Crystal record: PdAu3Ga6 (P3m1)

This crystal was built from PdAu3Sn6 (P3m1; itself a constructed crystal) by replacing Sn by Ga.

How was it computed?
We optimised the atoms and lattice with plane-wave PBEsol in GPAW, keeping the symmetry. For comparison we relaxed it with the machine-learned potential MACE-MPA-0.

Computing times, on virtual CPUs of a shared AMD EPYC server
Method | k-points | One run
PBEsol (GPAW) | 8×8×3 | 2.5 min on 2 CPUs
r2SCAN-L (VASP) | 8×8×3 | not given
r2SCAN (VASP) | 8×8×3 | not given
MACE-MPA-0 | n/a | under 1 s on 1 CPU
One run is the wall time to compute the 10-atom cell from scratch, at fixed geometry with those k-points, plus any analysis of its bands, orbitals and charges, which differs between methods.

The density of states is a broadened average over interpolated bands, and can be 20% or more from the value at the Fermi level itself.

Where are the atoms?
The crystal is trigonal (P3m1). Its primitive cell in POSCAR format:
PdAu3Ga6
1.0
-2.0102 -3.4818 0
4.0205 0 0
0 0 13.0308
Pd Ga Au
1 6 3
Direct
0 0 0.0022
0 0 0.4167
0 0 0.8068
0.3333 0.6667 0.2951
0.3333 0.6667 0.9268
0.6667 0.3333 0.0971
0.6667 0.3333 0.6109
0 0 0.2104
0.3333 0.6667 0.5025
0.3333 0.6667 0.7163

What is known of its stability?
At 0 K, MACE-MPA-0 finds no imaginary vibration in a supercell of 40 atoms.

What does the calculation predict?
Formation energy (eV/atom): PBEsol gives −0.323, MACE-MPA-0 gives −0.282
Volume per atom (Å³): PBEsol gives 18.24, MACE-MPA-0 gives 19.42
Bulk modulus (GPa): MACE-MPA-0 gives 69
Density of states at E_F (states/eV per atom): PBEsol gives 0.32

It has no band gap in PBEsol.